Relaxed structures: W3Mn on amorphous HfSiO4

The learned potential PET-MAD made the oxide and the electrode by melting and quenching. DFT then relaxed the atoms toward forces of 0.1 eV/Å.

A periodic stack of oxide and electrode (Hf19Mn21O76Si19W61), relaxed in r2SCAN:
196
Lattice="10.5 0 0 0 10.5 0 0 0 27.204" pbc="T T T"
O 0.945 1.11 0.27
O 6.889 2.647 0.282
Si 10.018 1.928 0.395
O 5.844 9.327 0.483
O 2.207 9.129 0.673
O 8.66 9.05 0.917
Si 7.165 8.427 0.964
Hf 5.962 1.018 1.084
O 4.136 6.703 1.173
Hf 0.014 8.406 1.171
O 0.65 6.548 1.415
O 3.904 1.036 1.694
O 6.076 5.061 1.726
O 9.45 2.083 1.887
O 9.102 4.894 1.974
Hf 7.473 3.771 2.144
Si 4.593 5.53 2.185
O 7.336 0.443 2.254
O 3.611 4.212 2.281
Hf 2.356 10.331 2.326
O 6.879 7.952 2.485
O 0.341 9.938 2.532
O 5.834 2.423 2.649
Si 10.194 5.903 2.57
O 9.418 7.364 2.87
Hf 3.99 2.527 3.175
Hf 9.091 0.429 3.262
O 3.346 9.129 3.462
Si 8.034 7.884 3.632
O 4.543 6.105 3.693
O 2.325 1.198 3.854
O 0.425 5.473 3.935
O 7.361 4.168 4.072
O 8.434 9.311 4.204
O 7.588 6.778 4.681
O 9.437 1.538 4.81
Si 3.247 8.665 5.025
O 4.028 2.268 5.219
Si 7.242 5.293 5.206
O 1.919 7.814 5.211
Si 4.466 6.146 5.301
Si 2.862 1.16 5.449
O 4.459 7.755 5.617
Hf 1.101 6.033 5.724
O 3.189 5.335 5.934
O 5.756 5.371 5.871
O 3.342 10.113 5.883
O 1.601 1.521 6.361
O 8.256 4.962 6.385
Hf 10.23 2.34 6.456
O 0.545 4.184 6.558
O 10.254 7.032 6.714
W 3.585 4.017 7.737
O 8.76 3.011 7.778
Si 8.384 4.675 7.972
W 3.651 9.963 8.354
W 1.263 4.29 8.535
W 9.929 7.581 8.491
W 2.072 1.397 8.609
W 4.936 1.741 9.045
W 9.815 10.291 8.981
Mn 9.897 2.057 9.091
W 7.664 8.53 9.485
Mn 7.486 0.558 9.568
W 5.626 4.383 9.561
W 3.406 5.63 9.756
W 7.808 3.002 9.883
Mn 5.494 9.694 9.893
W 8.534 5.894 10.016
W 1.527 9.275 10.034
W 1.006 6.476 10.259
Mn 3.593 8.194 10.258
W 3.052 2.993 10.469
W 5.768 6.913 10.558
W 0.111 3.623 10.689
Mn 1.094 1.073 10.773
W 3.588 0.36 11.166
W 9.692 8.536 11.222
W 9.152 0.961 11.435
W 5.947 2.066 11.422
Mn 7.048 4.877 11.767
Mn 4.427 4.609 11.864
W 6.927 9.974 11.885
W 3.067 6.868 12.233
Mn 4.975 8.682 12.213
W 7.686 7.449 12.443
W 9.79 5.733 12.486
W 1.767 4.571 12.611
Mn 0.901 10.364 12.615
W 8.627 3.303 12.705
Mn 1.056 2.275 12.804
Mn 0.784 7.68 12.803
Mn 2.752 9.27 12.805
W 3.56 2.548 13.202
W 5.44 6.416 13.271
Mn 4.874 0.341 13.55
W 5.91 3.692 13.629
W 9.186 9.547 13.679
W 7.249 1.092 13.853
W 10.105 1.39 14.539
Mn 3.607 5.007 14.457
W 7.646 5.501 14.552
W 2.612 0.635 14.729
W 4 8.402 14.725
W 6.742 8.72 14.704
W 10.146 4.19 14.807
W 1.526 6.186 14.757
W 9.536 7.141 14.925
W 1.107 9.003 15.033
W 7.735 2.969 15.533
W 1.89 3.086 15.67
W 4.81 2.834 15.758
W 5.289 6.01 15.834
W 5.175 0.107 16.059
Mn 8.438 0.545 16.13
Mn 9.204 9.081 16.384
Mn 3.036 6.992 16.534
Mn 9.115 5.186 16.833
Mn 2.853 9.396 16.931
W 0.696 0.479 16.998
W 7.628 7.08 17.035
W 0.981 5.119 17.148
W 9.635 2.781 17.217
Mn 5.121 8.393 17.174
W 6.745 4.349 17.445
W 0.561 7.894 17.37
W 3.413 1.515 17.569
W 3.591 4.594 17.593
W 7.186 9.542 17.792
W 6.642 1.527 17.863
Mn 5.15 6.349 18.277
W 1.331 2.732 18.395
W 2.999 7.391 18.776
W 4.44 10.059 18.788
W 5.095 3.146 19.028
O 7.066 6.47 19.021
W 1.758 9.718 19.029
O 7.464 9.038 19.765
Si 7.25 7.494 20.261
Hf 6.887 0.32 20.577
O 4.933 0.07 20.95
Hf 4.776 5.81 20.91
O 2.852 6.502 20.883
O 5.697 3.897 20.966
O 0.2 9.097 21.034
O 8.601 7.206 21.067
O 6.02 7.285 21.255
O 0.351 6.427 21.593
Si 9.983 7.747 21.576
O 7.488 1.934 21.7
O 2.513 10.172 21.842
O 1.778 4.28 21.977
Si 1.809 5.879 21.954
Si 3.878 0.497 22.121
Si 6.683 3.348 22.127
O 3.459 2.047 22.259
O 7.826 9.761 22.322
O 0.407 1.633 22.371
O 8.075 4.171 22.427
Hf 0.773 10.133 22.714
Hf 9.184 2.58 22.876
O 4.554 5.624 22.905
O 9.795 8.29 23.216
Hf 2.034 2.892 23.362
O 4.615 0.094 23.543
O 5.956 3.035 23.52
O 2.057 6.434 23.482
Si 8.146 8.8 23.549
O 7.471 7.403 23.954
O 10.366 3.569 24.199
O 1.638 9.146 24.233
O 8.19 1.81 24.495
O 10.446 0.464 24.68
O 2.81 4.01 24.733
Hf 3.795 5.695 24.654
O 2.598 1.257 24.799
O 8.167 9.666 24.946
Si 4.116 0.606 24.991
Hf 0.926 7.332 24.964
Si 8.932 0.544 25.256
Hf 6.482 3.032 25.448
Si 9.746 4.317 25.545
O 8.092 4.471 25.462
Hf 6.878 6.327 25.49
O 5.074 7.254 25.523
O 5.503 4.757 25.583
O 10.27 5.829 25.562
O 5.225 1.424 25.853
O 2.588 7.01 25.957
O 3.641 9.893 25.979
Hf 1.56 10.284 26.026
O 0.24 8.685 26.352
O 8.957 0.94 26.802
O 10.106 3.35 26.796
Hf 4.025 8.081 27.022
O 7.287 7.147 27.162

A periodic stack of oxide and electrode (Hf19Mn21O76Si19W61), relaxed in r2SCAN:
196
Lattice="10.5 0 0 0 10.5 0 0 0 27.1942" pbc="T T T"
O 4.636 8.485 0.036
Hf 9.801 4.392 0.219
Hf 3.321 7.06 0.356
O 2.142 10.348 0.4
O 8.714 0.696 0.677
O 1.238 4.064 0.784
O 3.657 5.138 0.763
O 1.473 7.483 0.888
O 4.984 0.533 1.053
O 3.418 2.401 1.077
Si 2.744 3.895 1.277
O 7.258 8.669 1.282
Hf 0.743 9.342 1.369
Hf 8.389 7.064 1.538
Hf 5.489 9.197 1.673
O 9.472 2.902 1.908
O 9.385 5.33 2.049
Si 9.234 1.325 2.072
O 6.724 6.106 2.197
O 5.936 3.493 2.323
O 0.099 0.534 2.445
O 3.897 7.936 2.408
Hf 4.807 1.999 2.743
O 9.65 8.258 2.687
O 2.947 3.77 2.927
O 5.983 0.273 3.247
Si 6.362 4.847 3.161
O 1.991 9.626 3.187
O 8.37 1.19 3.443
Hf 9.552 4.104 3.649
Si 3.065 8.502 3.673
O 0.833 5.069 3.88
O 7.647 4.441 4.041
Si 1.873 3.893 4.144
O 5.065 5.222 4.11
O 0.906 2.561 4.18
Si 7.261 0.27 4.257
Si 9.222 8.49 4.289
O 7.758 9.226 4.308
Hf 0.893 0.516 4.484
O 2.251 7.443 4.578
O 4.165 9.225 4.634
O 4.646 2.131 4.673
O 9.129 7.06 4.997
O 10.256 9.517 4.965
O 2.834 4.118 5.456
Si 4.316 4.92 5.5
O 2.402 0.329 5.672
O 7.05 0.944 5.715
O 9.722 4.148 5.771
Si 3.625 9.858 6.047
O 3.887 6.303 6.21
Si 2.545 7.188 6.161
O 5.275 4.164 6.538
Hf 9.801 6.022 6.576
Hf 5.334 2.085 6.682
O 4.782 0.032 6.888
O 1.184 6.739 6.871
O 3.07 8.56 6.886
W 9.85 3.026 7.408
W 8.003 1.27 7.566
W 2.076 3.413 7.854
W 10.209 0.364 8.445
Mn 7.874 4.011 8.433
W 5.423 4.607 8.669
Mn 8.537 6.154 8.74
W 5.13 10.389 9.012
W 0.956 6.836 9.118
W 3.757 7.927 9.06
Mn 1.156 1.876 9.354
W 3.714 2.16 9.398
W 9.579 8.565 9.447
W 6.436 2.335 9.527
W 10.421 4.468 9.527
W 2.837 5.01 9.665
W 6.938 7.691 9.693
W 7.745 10.44 9.84
W 1.867 9.524 9.95
W 9.105 2.305 10.282
W 7.571 4.815 10.65
W 5.089 6.272 10.799
Mn 4.83 3.743 10.998
Mn 9.293 6.493 11.017
Mn 2.906 0.816 11.268
W 2.556 7.256 11.29
W 4.994 8.919 11.3
W 10.485 0.356 11.39
W 1.692 3.142 11.377
Mn 8.199 8.973 11.646
W 5.359 0.95 11.722
Mn 0.752 5.485 11.673
W 0.024 8.172 12.114
Mn 3.264 5.161 12.363
W 6.941 3.062 12.521
W 7.255 6.947 12.45
W 7.925 0.599 12.728
W 9.886 3.097 12.912
W 2.167 9.365 12.911
Mn 5.613 5.04 12.985
W 4.072 2.871 13.108
W 4.385 7.326 13.431
W 1.78 1.479 13.476
Mn 1.9 6.631 13.643
W 9.922 5.93 13.727
Mn 4.009 0.067 13.79
W 6.109 9.326 13.816
W 10.124 0.144 14.069
W 1.61 4.124 14.147
Mn 8.028 4.71 14.342
Mn 5.939 1.369 14.382
W 8.481 8.55 14.371
W 8.29 2.317 14.93
W 0.504 8.249 14.946
W 5.923 3.747 15.11
W 6.62 6.506 15.052
W 3.82 5.328 15.236
Mn 2.984 8.132 15.416
W 3.594 2.257 15.569
Mn 7.521 0.159 15.705
W 0.471 2.095 15.838
Mn 10.017 4.275 15.783
W 2.068 10.391 15.758
W 1.257 6.029 16.131
W 4.913 10.262 16.186
Mn 4.902 7.762 16.327
W 9.029 6.925 16.521
Mn 7.194 8.644 16.584
W 9.619 9.924 16.702
W 6.29 1.985 17.084
W 7.879 4.306 17.102
Mn 8.833 1.898 17.209
W 1.981 3.786 17.253
W 4.825 4.079 17.605
W 3.44 6.295 17.634
W 6.375 6.361 17.617
W 1.158 8.318 17.615
Mn 3.249 9.224 17.677
W 3.571 1.442 17.916
W 1.019 0.879 18.109
W 10.31 5.612 18.272
W 10.255 3.199 18.603
O 10.281 9.447 18.84
Si 0.101 9.603 20.421
O 0.424 0.718 20.451
O 1.306 8.594 20.757
O 10.254 3.221 20.981
O 10.284 6.013 21.006
O 7.908 4.584 21.231
O 4.941 2.776 21.342
Si 0.672 1.929 21.544
O 2.233 2.333 21.493
Si 9.478 4.675 21.517
O 9.592 9.149 21.682
Hf 6.039 4.319 21.931
Si 3.729 2.022 22.082
O 3.87 0.401 22.206
Hf 0.702 7.441 22.25
O 4.749 5.704 22.464
O 0.153 1.194 22.893
O 2.568 8.09 22.971
O 9.674 4.747 23.147
O 1.564 5.789 23.266
Hf 8.774 9.367 23.539
O 7.123 0.035 23.552
O 3.779 2.584 23.598
O 7.599 7.771 23.675
Hf 3.582 9.698 23.691
O 6.616 3.928 23.753
Hf 3.533 6.437 23.815
O 1.143 3.276 23.976
Si 0.535 4.732 24.03
O 10.365 8.018 24.084
O 4.904 8.073 24.139
O 2.172 0.003 24.762
Hf 0.789 1.493 24.787
Si 6.407 7.765 24.788
Si 6.472 0.1 25.034
O 3.615 4.819 24.987
O 4.844 0.228 25.138
O 9.495 0.188 25.1
Si 3.643 3.22 25.057
O 0.256 5.244 25.54
Hf 6.382 4.333 25.626
O 6.215 6.358 25.561
O 2.483 7.191 25.692
O 6.842 9.111 25.651
O 2.493 2.345 25.844
O 7.25 1.265 25.87
O 4.957 2.917 25.979
Hf 0.41 7.375 26.041
O 9.946 2.322 26.224
Si 8.816 1.124 26.299
O 7.952 4.042 26.678
Hf 3.589 0.866 26.844
O 10.217 8.977 26.945
O 9.32 6.482 27.051

A periodic stack of oxide and electrode (Hf19Mn21O76Si19W61), relaxed in r2SCAN:
196
Lattice="10.5 0 0 0 10.5 0 0 0 26.8557" pbc="T T T"
Hf 1.264 2.797 0.117
O 5.466 9.994 0.167
O 9.899 2.286 0.379
O 3.578 5.902 0.412
Hf 10.081 6.449 0.557
O 1.156 7.786 0.622
Si 2.045 9.068 1.03
O 7.949 10.127 1.054
O 5.758 7.499 1.303
Si 5.108 8.988 1.41
O 8.793 7.43 1.523
O 3.527 8.595 1.632
O 2.122 2.725 1.884
O 7.582 2.982 1.92
O 0.027 5.092 2.006
Hf 4.52 6.141 2.036
O 1.327 10.029 2.113
O 4.643 3.812 2.191
Si 6.253 3.63 2.631
Hf 8.006 8.857 2.691
O 5.837 9.531 2.736
Si 3.434 2.73 2.769
O 6.451 5.263 2.827
O 4.242 1.358 2.854
O 10.238 1.231 3.487
O 9.748 9.184 3.508
Si 0.432 10.257 3.458
Si 10.378 5.192 3.595
O 3.335 6.327 3.612
Hf 8.483 2.004 3.822
O 7.534 0.351 3.946
O 6.311 2.789 4.012
O 8.802 5.165 4.01
O 7.323 7.454 4.017
O 0.707 6.497 4.12
Hf 5.44 0.491 4.171
Si 7.341 5.886 4.181
O 3.056 3.259 4.258
O 0.482 3.888 4.411
Si 2.205 6.544 4.746
O 1.438 10.129 4.728
O 4.086 9.708 4.802
Si 1.859 3.679 5.269
O 6.584 5.21 5.42
Si 2.678 9.468 5.519
O 2.427 7.854 5.646
O 8.274 2.536 5.738
O 2.192 5.237 5.81
O 5.321 1.413 5.987
Hf 6.208 3.401 6.225
O 1.81 2.597 6.477
O 4.317 3.627 6.794
O 2.806 10.221 6.975
Hf 3.669 1.684 7.202
W 8.794 2.423 7.643
Mn 1.401 5.628 7.705
W 0.806 2.563 8.432
W 4.815 6.034 8.532
Mn 4.418 3.685 8.735
W 10.073 0.158 8.858
W 9.968 4.776 8.857
W 2.122 10.145 8.943
W 0.821 7.669 9.037
W 6.952 3.589 9.065
W 7.356 0.711 9.334
W 7.293 6.15 9.573
W 8.637 8.532 9.587
W 2.454 5.346 9.656
W 5.061 9.403 9.79
W 5.003 1.639 9.929
Mn 9.099 2.405 10.129
W 2.586 2.504 10.323
Mn 9.685 6.482 10.534
Mn 4.904 7.005 10.509
Mn 2.948 8.102 10.493
Mn 0.545 1.152 10.842
Mn 0.498 3.938 10.913
W 5.027 4.455 10.994
Mn 6.837 8.717 11.145
Mn 8.268 4.426 11.172
W 0.529 9.218 11.185
W 8.508 0.135 11.482
W 3.257 10.476 11.457
W 6.882 2.524 11.846
W 1.331 6.739 11.766
W 6.704 6.483 12.171
Mn 9.106 7.907 12.175
W 2.546 4.394 12.422
Mn 5.88 0.353 12.458
W 9.719 2.477 12.533
W 4.125 2.298 12.694
W 4.819 8.632 12.73
Mn 3.83 6.463 12.764
W 9.854 5.372 12.881
Mn 2.115 8.781 13.124
W 1.657 1.308 13.186
Mn 5.671 4.576 13.454
W 10.086 10.206 13.486
W 7.59 8.803 13.771
W 7.806 0.997 14.066
Mn 1.563 6.245 14.082
W 8.069 3.69 14.156
Mn 7.954 6.282 14.181
W 0.95 3.8 14.405
W 3.904 10.421 14.426
W 10.252 7.695 14.706
W 5.605 2.275 14.804
W 5.549 6.959 14.753
W 3.77 4.639 15.047
W 3.156 7.891 15.296
Mn 6.206 9.982 15.345
W 10.004 1.94 15.475
W 1.23 9.982 15.482
W 2.695 1.904 15.589
W 9.621 5.237 15.899
W 6.674 4.73 16.028
W 8.908 9.98 16.161
W 7.666 7.591 16.427
W 1.762 5.995 16.462
W 7.278 1.927 16.793
W 4.835 0.737 17.052
W 4.877 8.609 17.103
W 1.301 3.516 17.189
W 4.545 3.383 17.32
W 10.137 7.859 17.322
Mn 2.821 10.012 17.264
W 4.798 6.04 17.355
W 0.29 0.836 17.572
W 9.019 3.541 17.878
Mn 8.066 5.813 18.029
W 6.987 10.078 17.988
Mn 2.731 7.092 18.253
W 2.717 1.68 18.476
W 0.027 5.491 18.621
W 6.495 4.491 18.948
W 2.761 4.741 18.922
O 0.381 8.607 20.087
Si 1.426 7.345 20.155
O 6.47 9.661 20.253
O 3.059 1.625 20.377
O 0.269 6.059 20.626
O 2.288 4.197 20.684
O 8.966 10.143 20.716
Hf 8.531 5.704 20.801
O 6.56 4.983 20.971
O 8.102 7.618 21.124
Si 7.774 9.183 21.238
Si 10.41 9.62 21.243
O 1.02 0.267 21.325
Si 5.18 9.759 21.341
O 3.506 9.725 21.363
Si 2.576 0.596 21.463
O 1.944 7.405 21.85
O 5.35 8.261 22.008
O 5.412 0.665 22.079
Hf 1.885 5.279 22.204
O 8.955 4.266 22.335
O 3.873 5.74 22.291
O 8.314 1.568 22.708
O 10.18 8.93 22.689
O 7.395 9.563 22.788
O 0.277 2.404 22.882
O 2.688 1.26 22.995
Si 9.211 2.821 23.032
Hf 5.67 5.09 22.961
Hf 3.64 7.821 23.095
O 6.299 3.226 23.295
O 0.12 5.943 23.265
Hf 6.54 1.321 23.556
O 7.42 6.216 23.646
Si 1.652 2.358 23.701
O 2.182 3.884 23.736
Hf 0.622 7.788 23.963
Hf 6.538 8.166 24.001
O 2.201 9.156 23.968
O 5.059 6.819 24.187
O 2.346 6.636 24.333
O 4.769 9.374 24.273
Hf 9.059 5.388 24.426
O 8.981 3.284 24.621
O 4.644 4.384 24.729
Hf 3.279 0.052 24.947
O 4.749 1.603 24.908
O 1.608 1.689 25.182
O 9.848 7.103 25.368
O 7.373 1.026 25.645
Hf 2.921 5.177 25.59
O 7.33 8.888 25.6
Si 4.809 3.048 25.685
O 1.082 4.65 26.287
O 3.366 3.215 26.43
O 8.713 4.976 26.452
Hf 8.182 2.996 26.619
O 6.13 3.249 26.563
O 2.49 10.019 26.641
Si 7.092 10.175 26.564

A periodic stack of oxide and electrode (Hf19Mn21O76Si19W61), relaxed in r2SCAN:
196
Lattice="10.5 0 0 0 10.5 0 0 0 26.8172" pbc="T T T"
Hf 3.623 5.141 0.242
O 5.59 5.491 0.175
O 8.844 1.703 0.357
O 9.635 6.371 0.407
Hf 4.56 1.689 0.539
Si 10.434 1.825 0.638
O 6.327 2.558 0.584
O 3.518 10.097 0.683
O 0.629 0.354 0.763
O 7.266 7.343 1.082
Si 7.79 2.619 1.192
O 1.573 4.826 1.233
O 8.293 4.125 1.328
Hf 0.731 6.621 1.417
O 9.903 8.672 1.405
O 3.137 2.153 1.88
O 1.782 8.721 1.99
Si 0.447 9.771 1.96
O 0.133 2.579 2.07
O 5.427 0.734 2.163
Hf 8.308 5.866 2.233
Si 3.305 9.451 2.182
O 3.724 5.278 2.333
O 4.472 8.381 2.501
O 7.867 1.802 2.697
Hf 2.111 3.486 2.657
O 10.13 6.104 2.996
Si 6.428 1.178 3.298
O 0.087 10.49 3.326
O 3.025 10.35 3.498
O 7.356 4.92 3.742
O 7.674 7.499 3.733
Si 3.614 5.637 3.937
Hf 9.92 1.862 4.012
O 6.791 10.211 4.044
Hf 5.633 8.147 4.052
O 1.26 2.534 4.208
O 2.317 6.578 4.311
O 3.19 4.131 4.437
O 6.021 2.174 4.465
O 4.942 6.375 4.486
O 9.075 3.398 4.932
Si 8.466 7.513 5.148
Si 3.361 10.33 5.107
Si 7.939 4.511 5.168
O 9.975 8.108 5.218
O 8.959 0.346 5.255
O 4.573 9.258 5.287
Si 7.496 10.251 5.535
O 3.695 1.353 5.592
Hf 0.903 6.591 5.738
O 8.591 5.998 5.788
O 7.436 8.621 5.913
Hf 2.142 2.941 6.009
O 2.073 9.845 5.981
O 1.015 4.666 6.189
O 0.508 1.572 6.307
O 6.883 3.99 6.333
Hf 0.096 9.998 6.284
Hf 5.465 2.323 6.403
O 6.759 0.642 6.629
O 3.908 3.576 6.995
W 0.698 1.91 8.337
W 1.045 4.874 8.269
W 3.663 5.267 8.346
W 7.143 4.085 8.416
W 1.389 7.443 8.41
W 4.028 8.032 8.418
W 8.149 1.031 8.516
W 2.171 10.202 8.454
W 8.893 6.288 8.625
W 6.998 8.803 8.573
W 3.279 2.556 8.824
W 9.781 9.348 8.863
Mn 5.975 2.141 9.141
W 6.036 6.465 9.221
W 4.533 0.002 9.388
W 9.535 3.704 9.528
W 5.276 4.374 10.426
W 7.039 0.112 10.549
Mn 7.883 7.773 10.503
Mn 2.1 1.067 10.639
W 9.865 1.291 10.611
W 0.002 6.57 10.551
W 3.146 6.312 10.676
W 2.088 8.894 10.675
W 1.993 3.804 10.832
Mn 7.854 5.261 10.821
Mn 7.524 2.704 10.898
W 5.068 8.288 10.909
W 4.6 2.129 11.207
W 9.748 9.187 11.472
Mn 9.337 3.811 11.996
W 3.922 10.225 12.159
W 6.189 6.354 12.315
Mn 0.994 0.106 12.375
Mn 0.642 2.613 12.461
Mn 0.866 7.882 12.64
W 7.43 9.046 12.637
Mn 6.709 3.634 12.814
W 3.887 4.615 12.762
W 9.104 6.343 12.843
W 6.1 1.134 13.145
W 8.733 1.209 13.122
W 1.091 5.234 13.07
W 2.892 1.813 13.234
W 3.159 7.237 13.24
W 5.186 8.727 13.895
W 2.231 9.617 14.213
W 9.756 9.261 14.285
W 9.484 3.542 14.457
Mn 7.185 4.832 14.507
W 0.601 1.239 14.628
Mn 1.768 3.377 14.741
W 7.512 7.546 14.735
W 4.523 3.162 14.892
W 5.246 6.223 15.008
Mn 7.193 10.122 15.003
W 2.84 5.487 15.325
Mn 9.27 5.964 15.347
W 0.775 7.325 15.307
W 4.683 0.327 15.417
W 6.975 2.279 15.444
Mn 2.693 1.499 16.092
W 3.321 8.164 16.099
W 9.069 0.844 16.192
Mn 0.642 4.817 16.165
Mn 5.934 8.5 16.645
Mn 5.645 4.532 16.689
W 1.001 10.01 16.74
W 8.991 8.585 16.807
W 8.436 3.889 16.862
W 0.412 2.591 17.084
W 7.172 6.385 17.121
W 6.803 0.14 17.317
W 3.013 3.819 17.317
W 5.045 2.185 17.619
Mn 1.929 6.281 17.634
W 4.395 6.436 17.615
W 9.844 5.976 17.724
W 4.013 10.053 17.723
Mn 0.659 8.083 18.051
W 2.23 1.286 18.319
Mn 1.178 4.572 18.718
O 5.741 2.864 19.26
O 0.239 8.152 19.986
O 6.738 0.715 20.181
O 8.238 9.189 20.489
Si 6.109 2.164 20.659
Si 9.719 9.011 21.01
O 0.818 5.625 21.117
Si 6.979 9.973 21.182
Si 0.812 7.198 21.281
O 5.656 9.013 21.291
O 1.546 3.115 21.403
O 4.801 1.9 21.543
O 7.212 2.98 21.537
O -0.001 10.184 21.738
O 1.91 8.052 22.029
O 9.834 7.679 22.075
Hf 3.075 2.42 22.378
O 4.717 6.806 22.623
Si 5.634 8.133 22.664
O 7.368 10.476 22.662
Hf 0.638 4.336 22.765
O 3.8 4.267 22.781
O 7.168 7.672 22.831
O 2.773 0.464 22.902
O 9.132 5.116 23.062
Hf 1.37 9.733 23.164
Hf 7.703 3.555 23.313
Si 4.695 5.391 23.457
O 9.822 2.871 23.717
O 6.211 4.877 23.739
Hf 8.677 6.926 23.729
O 5.249 9.134 23.923
O 1.764 2.941 23.97
O 1.262 5.904 23.959
Hf 6.721 0.273 24.527
O 0.51 0.515 24.481
O 7.174 2.153 24.517
Si 0.491 2.111 24.61
O 2.461 8.38 24.614
O 3.787 5.913 24.818
Si 2.302 6.729 24.856
O 9.826 8.06 24.881
O 7.468 6.9 25.473
O 4.926 0.592 25.571
Hf 4.046 9.29 25.626
O 7.721 9.78 25.853
O 0.545 2.565 26.17
O 5.145 7.958 26.41
O 3.781 3.358 26.475
O 2.163 6.684 26.488
Hf 8.8 8.271 26.554
Si 6.312 6.855 26.655

A periodic stack of oxide and electrode (Hf19Mn21O76Si19W61), relaxed in r2SCAN:
196
Lattice="10.5 0 0 0 10.5 0 0 0 27.6339" pbc="T T T"
O 3.679 0.03 0.052
O 10.089 7.002 0.187
Hf 8.306 5.409 0.297
O 9.942 2.064 0.616
O 6.821 4.149 0.613
O 4.213 7.73 0.585
O 1.296 9.238 0.551
Si 5.623 3.174 1.06
O 4.146 3.978 1.212
O 9.318 9.752 1.638
Hf 0.841 6.066 1.73
O 7.483 6.656 1.812
O 2.908 5.929 1.944
O 9.612 5.089 2.119
Si 4.51 8.266 2.137
Hf 7.672 8.617 2.09
O 5.833 9.219 2.131
Si 1.615 9.296 2.15
Hf 9.789 1.11 2.288
O 1.509 3.908 2.373
O 5.891 2.624 2.534
Si 3.069 4.375 2.452
O 3.159 9.075 2.495
O 0.744 8.007 2.699
O 1.106 0.181 2.845
O 7.951 1.137 3.066
O 4.897 7.006 3.074
Si 7.07 2.379 3.636
O 8.03 3.728 3.698
Hf 7.785 5.802 3.778
O 1.006 5.923 3.823
O 8.606 7.836 3.813
O 10.368 2.108 3.929
O 3.687 4.075 3.918
Hf 10.444 4.138 3.96
Hf 10.483 7.434 4.663
O 4.199 8.741 4.884
Hf 1.325 1.028 5.003
O 6.327 2.122 5.039
O 9.379 5.624 4.974
O 6.422 5.91 5.101
Hf 4.663 6.784 5.055
O 0.762 9.422 5.236
O 3.266 1.179 5.328
O 1.442 3.573 5.253
Si 2.904 4.244 5.411
O 3.055 5.818 5.659
Hf 4.895 1.756 6.313
Si 4.199 9.117 6.43
O 3.734 3.474 6.588
O 0.494 1.108 6.701
O 0.539 7.432 6.672
O 5.228 10.312 6.807
Si 0.964 9.075 6.905
O 4.851 7.704 6.986
O 2.673 9.287 6.978
W 10.327 0.318 8.41
Mn 6.195 10.137 8.521
W 3.711 3.296 8.71
W 9.072 3.628 8.72
W 7.324 5.721 8.759
W 0.382 7.339 8.844
W 5.507 7.688 8.915
Mn 2.548 9.328 8.979
W 8.541 8.676 9.219
W 7.926 1.012 9.298
W 6.255 3.252 9.353
W 1.671 4.877 9.755
W 4.606 5.373 9.931
W 2.771 1.097 10.011
Mn 5.287 1.169 9.956
W 0.221 2.222 10.239
W 2.692 7.314 10.194
Mn 4.407 9.512 10.174
W 9.626 5.636 10.262
W 0.713 9.589 10.587
Mn 7.295 6.81 10.758
W 6.854 9.406 10.965
W 8.279 3.269 11.106
Mn 9.241 0.371 11.224
Mn 2.637 3.318 11.221
Mn 6.662 5.059 11.657
W 9.256 8.021 11.661
W 4.994 3.338 11.787
W 5.039 7.401 11.758
Mn 3.938 1.157 12.098
W 2.873 9.069 12.096
W 6.712 1.356 12.173
W 0.499 3.929 12.24
Mn 0.858 6.92 12.164
Mn 1.433 1.249 12.294
W 2.987 5.761 12.521
W 8.826 5.422 12.928
W 9.308 1.872 13.22
W 7.069 7.444 13.431
W 0.348 9.779 13.354
W 5.441 9.884 13.386
W 8.194 9.882 13.392
Mn 7.181 3.405 13.678
W 2.777 3.318 13.842
W 5.49 5.222 13.844
W 2.915 0.153 14.153
W 2.085 7.732 14.313
Mn 4.514 7.754 14.292
W 0.697 5.296 14.416
W 4.948 2.186 14.49
W 9.691 7.688 14.476
W 0.852 1.752 14.803
W 7.116 1.163 15.233
Mn 8.106 5.56 15.201
W 3.415 5.499 15.508
W 9.168 3.309 15.555
W 6.984 9.045 15.742
W 9.437 0.105 15.771
Mn 4.485 10.04 15.906
W 6.228 3.876 16.221
W 6.01 6.769 16.193
W 1.285 9.543 16.259
Mn 2.865 1.386 16.409
W 1.419 3.666 16.469
Mn 1.244 6.799 16.462
Mn 9.979 5.5 16.873
Mn 4.007 3.492 16.995
W 9.251 7.916 17.024
W 3.426 7.736 17.065
W 5.293 1.303 17.409
W 8.109 2.377 17.634
W 0.266 1.393 17.692
W 7.748 5.398 17.669
Mn 5.38 9.177 17.731
W 7.838 10.359 18.035
W 2.921 10.447 18.138
Mn 10.177 3.93 18.209
W 2.189 5.303 18.247
W 4.711 5.51 18.305
W 7.185 7.842 18.576
W 10.27 9.538 18.598
W 2.565 2.619 18.694
O 4.96 5.568 20.392
O 7.733 7.309 20.574
O 10.123 8.951 20.624
Hf 3.082 4.899 20.816
O 3.009 2.866 20.945
Si 9.038 7.939 21.335
O 7.734 4.247 21.408
O 1.449 0.858 21.518
O 4.163 0.574 21.72
Hf 6.533 5.744 21.674
Hf 10.134 0.245 21.761
Si 2.867 1.51 21.85
O 9.129 1.911 21.857
O 1.866 5.863 22.005
O 9.873 6.8 22.069
O 10.296 4.223 22.187
Si 8.873 3.454 22.253
O 8.435 9.077 22.405
Si 0.399 5.671 22.614
O 5.227 5.154 23.142
O 7.21 6.914 23.137
O 5.877 9.175 23.206
Hf 5.097 0.408 23.47
O 6.744 1.407 23.521
O 3.003 1.745 23.53
Si 7.302 8.469 23.463
O 0.133 10.152 23.561
O 8.316 3.531 23.794
O 0.472 5.765 24.227
O 3.218 4.106 24.424
Si 7.221 2.583 24.533
Si 4.802 4.568 24.586
Si 2.499 2.704 24.795
O 5.822 3.324 24.913
O 0.914 2.727 25.018
O 7.821 8.696 24.988
Si 0.701 9.766 24.991
O 2.301 9.725 25.125
O 4.785 0.351 25.481
O 0.143 8.296 25.596
O 8.051 2.068 25.826
O 4.747 5.376 25.998
O 10.414 0.196 26.145
Hf 0.641 6.298 26.06
O 5.493 8.289 26.058
O 3.145 2.234 26.213
O 2.564 7.185 26.245
Hf 9.896 2.522 26.335
Si 7.056 8.037 26.278
Hf 3.669 8.982 26.449
O 7.487 6.5 26.522
O 9.672 4.536 26.669
Si 4.27 1.219 26.776
Hf 9.94 9.117 27.406
O 1.652 5.26 27.513
Hf 3.579 5.925 27.476
O 5.398 2.034 27.587
O 7.806 8.799 27.562
